Relaxed point defects in MgSn5Si4Se12 (P312)

Each is one defect in a periodic cell, named by the atoms that it adds and removes. Nearby atoms may have rearranged, and its site needn't be the most stable one. Unless it was free, the lattice is the bulk crystal's, which may come from another functional.

One interstitial H atom (HMg3Se36Si12Sn15, charge +1), loosely relaxed in r2SCAN+rVV10:
67
Lattice="10.2886 5.9401 0 0 11.8802 0 0 0 14.5238" pbc="T T T"
Mg 6.856 4.019 0.023
Mg 3.437 9.898 0.009
H 8.56 12.813 0.097
Se 9.014 11.889 1.473
Se 2.283 4.068 1.645
Se 2.401 7.872 1.627
Se 9.253 7.915 1.602
Se 5.716 10.037 1.593
Se 2.211 11.819 1.614
Se 5.812 13.836 1.643
Se 9.172 15.975 1.553
Se 5.636 5.843 1.672
Si 0.007 0.027 2.232
Si 3.434 5.936 2.319
Si 6.822 11.891 2.304
Sn 6.842 7.918 3.422
Sn 0.037 7.985 3.433
Sn 3.453 13.854 3.41
Sn 3.445 9.905 3.632
Sn 0.029 3.939 3.672
Sn 6.887 15.819 3.659
Si 10.242 5.986 4.581
Si 3.443 5.921 4.674
Si 6.896 11.843 4.677
Se 1.045 1.921 5.321
Se 1.03 10.044 5.326
Se 4.536 4.036 5.374
Se 1.283 5.922 5.402
Se 8.096 5.986 5.371
Se 4.522 7.789 5.411
Se 7.93 9.928 5.409
Se 4.723 11.869 5.367
Se 7.989 13.684 5.44
Sn 0.022 7.91 7.283
Sn 6.846 7.929 7.26
Sn 3.468 13.854 7.287
Se 2.4 4.033 9.147
Se 9.189 7.816 9.148
Se 5.844 10.062 9.146
Se 5.751 13.791 9.1
Se 9.262 15.968 9.136
Se 5.646 5.891 9.245
Se 2.349 7.743 9.2
Se 2.205 11.928 9.185
Se 9.061 11.966 9.171
Si 0.023 0.025 9.877
Si 3.459 5.885 9.95
Si 6.88 11.948 9.865
Sn 0.023 3.943 10.884
Sn 3.482 9.88 10.897
Sn 6.903 15.84 10.882
Sn 0.068 7.93 11.135
Sn 6.877 7.937 11.135
Sn 3.454 13.859 11.124
Si 0.023 11.882 12.233
Si 6.871 11.858 12.24
Si 3.459 5.922 12.302
Se 1.064 1.917 12.922
Se 4.647 4.064 12.926
Se 1.248 5.835 12.932
Se 8.098 5.857 12.877
Se 1.199 10.031 12.901
Se 8.041 10.001 12.886
Se 4.676 11.771 12.894
Se 4.485 7.846 12.979
Se 7.957 13.719 13.108
Mg 0.063 3.902 14.513

One interstitial H atom (HMg3Se36Si12Sn15, charge -1), loosely relaxed in r2SCAN+rVV10:
67
Lattice="10.2886 5.9401 0 0 11.8802 0 0 0 14.5238" pbc="T T T"
Mg 0.065 3.997 0.045
Mg 3.433 9.831 0.046
Mg 6.799 3.997 0.051
H 6.872 11.887 0.317
Se 2.356 4.087 1.52
Se 5.609 5.929 1.58
Se 2.342 7.852 1.564
Se 9.302 7.886 1.671
Se 5.56 9.895 1.699
Se 9.235 11.704 1.735
Se 2.18 11.761 1.675
Se 5.802 14.012 1.715
Se 9.114 16.003 1.65
Si 6.862 11.878 1.812
Si 3.428 5.956 2.25
Si 0.003 11.877 2.392
Sn 3.418 1.982 3.379
Sn 6.87 7.913 3.389
Sn 10.27 13.847 3.387
Sn 3.415 9.862 3.647
Sn 0.06 3.927 3.661
Sn 6.846 3.988 3.667
Si 6.854 11.871 4.279
Si 3.412 5.943 4.62
Si 10.281 17.793 4.773
Se 7.914 10.027 5.202
Se 4.729 11.89 5.202
Se 7.917 13.684 5.24
Se 4.429 4.023 5.356
Se 1.255 5.996 5.384
Se 4.563 7.75 5.405
Se 1.123 1.798 5.524
Se 8.125 5.963 5.497
Se 1.027 9.939 5.464
Sn 6.902 7.986 7.224
Sn 3.463 13.792 7.224
Sn 10.194 13.858 7.222
Se 2.436 4.04 9.116
Se 2.257 7.793 9.12
Se 5.62 6.068 9.155
Se 9.154 7.794 9.169
Se 5.817 10.027 9.236
Se 2.169 11.964 9.212
Se 5.755 13.719 9.241
Se 9.262 15.953 9.16
Se 9.016 11.916 9.268
Si 3.433 5.964 9.827
Si 10.287 5.957 9.924
Si 6.861 11.887 10.044
Sn 0.04 3.938 10.899
Sn 6.867 3.975 10.894
Sn 3.417 9.877 10.903
Sn 10.274 13.871 11.148
Sn 6.872 7.946 11.153
Sn 3.441 13.862 11.158
Si 3.431 5.948 12.187
Si -0.001 0 12.289
Si 6.862 11.881 12.414
Se 4.604 4.108 12.871
Se 1.239 5.842 12.863
Se 8.084 5.845 12.933
Se 4.45 7.857 12.908
Se 1.157 10.017 12.947
Se 8.104 10.02 12.942
Se 4.624 11.727 12.943
Se 1.041 1.905 12.994
Se 7.86 13.865 12.97
